Relaxed structures from a DFT study of interstitial O in amorphous In-Ga-Zn oxide (In:Ga:Zn = 3:1:2)

They can include metastable forms and reference structures, such as a clean host or a free molecule. Learned potentials proposed many of the starting structures, and made any amorphous part.

A periodic cell (Ga12In36O97Zn24, charge -2), relaxed in HSE06:
169
Lattice="13.0138 0 0 0 13.0138 0 0 0 13.0138" pbc="T T T"
O 2.17 0.749 0.011
O 12.206 2.785 0.019
Zn 7.354 7.496 0.03
O 10.75 0.042 0.321
O 3.384 3.137 0.354
In 5.367 4.2 0.43
In 8.631 4.285 0.366
O 7.567 12.905 0.436
O 4.632 12.889 0.542
O 1.936 8.111 0.601
O 4.614 9.686 0.578
Zn 10.195 9.053 0.721
In 1.363 10.048 0.973
Zn 12.012 11.869 1.232
Ga 9.227 12.593 1.172
O 6.97 3.113 1.286
In 1.092 6.366 1.32
O 12.415 5.091 1.384
O 9.556 10.759 1.369
Zn 10.773 6.121 1.53
Zn 2.841 12.961 1.642
Ga 12.371 3.251 1.789
O 4.651 7.222 1.845
O 7.409 8.335 1.781
Zn 6.144 12.716 1.803
O 9.087 5.272 2.22
O 12.551 10.116 2.171
In 2.743 3.249 2.316
O 10.316 7.829 2.332
In 5.476 9.068 2.281
O 2.546 11.154 2.293
O 2.369 5.282 2.536
Zn 8.234 10.095 2.499
O 0.816 2.612 2.613
O 4.802 4.321 2.572
O 10.864 2.825 2.746
O 6.466 10.973 2.736
O 12.6 12.893 2.799
O 9.235 0.202 2.916
O 3.177 1.269 3.032
O 0.353 7.051 3.168
O 6.14 0.9 3.312
In 6.259 3.042 3.3
Ga 4.686 6.077 3.257
In 8.34 7.196 3.279
In 12.044 8.555 3.49
In 11.057 0.958 3.659
Zn 1.143 1.075 3.844
In 9.665 4.092 3.902
O 6.359 6.461 4.066
O 4.588 9.352 4.133
Zn 12.846 11.384 4.076
O 8.204 9.231 4.259
In 2.835 10.679 4.32
O 7.986 2.974 4.367
In 1.6 6 4.439
In 7.992 0.758 4.513
O 0.756 9.636 4.521
O 3.623 6.539 4.701
In 4.459 0.824 4.761
O 8.903 5.912 4.824
In 6.35 10.626 4.845
O 1.532 12.249 4.862
O 12.588 1.45 5.129
O 4.945 2.884 5.108
O 11.155 11.583 5.114
O 1.394 4.138 5.224
O 11.3 4.631 5.165
O 10.923 8.313 5.244
O 4.517 11.774 5.305
O 9.829 1.365 5.491
In 9.685 10.154 5.509
O 8.039 11.711 5.475
O 2.589 1.525 5.673
Zn 7.121 5.788 5.715
Zn 3.112 3.401 5.796
In 4.358 8.125 5.856
O 6.443 0.752 6.003
In 12.676 3.327 6.069
In 10.418 6.319 6.114
O 1.085 7.189 6.195
Ga 1.022 9.041 6.211
O 2.834 9.639 6.31
Ga 1.706 0.152 6.49
In 11.242 0.169 6.586
O 6.066 9.404 6.553
In 6.105 2.516 7.017
O 6.56 4.506 7.042
Zn 9.652 2.606 7.131
O 7.798 6.844 7.257
O 0.119 12.755 7.347
O 3.429 4.359 7.384
O 9.224 9.348 7.379
In 7.71 12.641 7.404
O 9.677 4.511 7.54
Ga 7.495 8.608 7.507
In 4.284 11.161 7.473
O 12.872 9.482 7.551
O 11.587 2.118 7.677
Ga 0.385 6.44 7.696
O 4.498 7.28 7.688
O 2.956 12.702 7.743
O 0.073 4.615 7.827
Zn 4.918 5.418 7.82
O 11.57 6.834 7.774
O 9.738 12.291 7.774
O 8.066 1.712 7.927
Zn 11.031 8.745 8.075
O 6.006 11.97 8.383
In 0.207 11.197 8.618
O 4.986 1.986 8.684
O 1.346 2.184 8.671
In 7.85 5.176 8.737
In 2.014 4.182 8.81
Zn 3.06 1.264 9.018
Zn 3.236 7.671 9.012
In 11.085 4.981 9.056
O 1.663 6.477 9.056
O 3.778 9.874 9.08
Ga 12.607 2.003 9.294
O 7.122 8.942 9.297
O 5.795 5.341 9.556
Zn 10.103 12.314 9.7
Zn 5.443 0.271 9.777
Ga 8.284 1.882 9.832
O 9.393 5.963 9.88
O 11.687 11.257 9.92
O 1.659 11.517 9.949
O 7.517 3.491 9.966
O 10.653 8.725 9.985
O 9.95 1.188 10.121
Zn 5.378 3.356 10.116
O 11.856 3.44 10.262
In 5.39 9.329 10.341
O 3.24 3.704 10.363
In 8.764 9.398 10.406
O 12.146 6.126 10.586
O 0.825 8.94 10.551
Ga 2.417 9.925 10.583
O 3.718 0.569 10.746
O 7.11 0.727 10.694
O 12.683 0.853 10.742
Zn 0.858 7.037 10.872
O 3.419 8.267 10.899
O 8.921 11.312 10.897
Zn 5.83 6.094 11.232
In 12.113 9.831 11.312
O 5.654 11.139 11.341
In 10.391 7.048 11.356
Zn 7.367 12.056 11.64
In 1.207 12.704 11.584
O 5.904 7.94 11.813
In 10.921 1.578 11.924
O 5.457 2.542 12.013
Zn 2.761 4.505 11.989
In 12.271 4.603 12.072
O 8.896 8.329 12.219
O 2.672 10.834 12.229
O 1.182 5.6 12.286
Ga 3.836 1.492 12.364
O 4.257 5.695 12.437
O 9.051 2.502 12.476
Zn 7.221 1.76 12.596
O 10.337 5.428 12.715
O 11.631 8.356 12.658
O 0.072 11.214 12.705
Ga 4.405 11.26 12.693
O 7.043 5.533 12.791
In 3.928 7.746 12.919
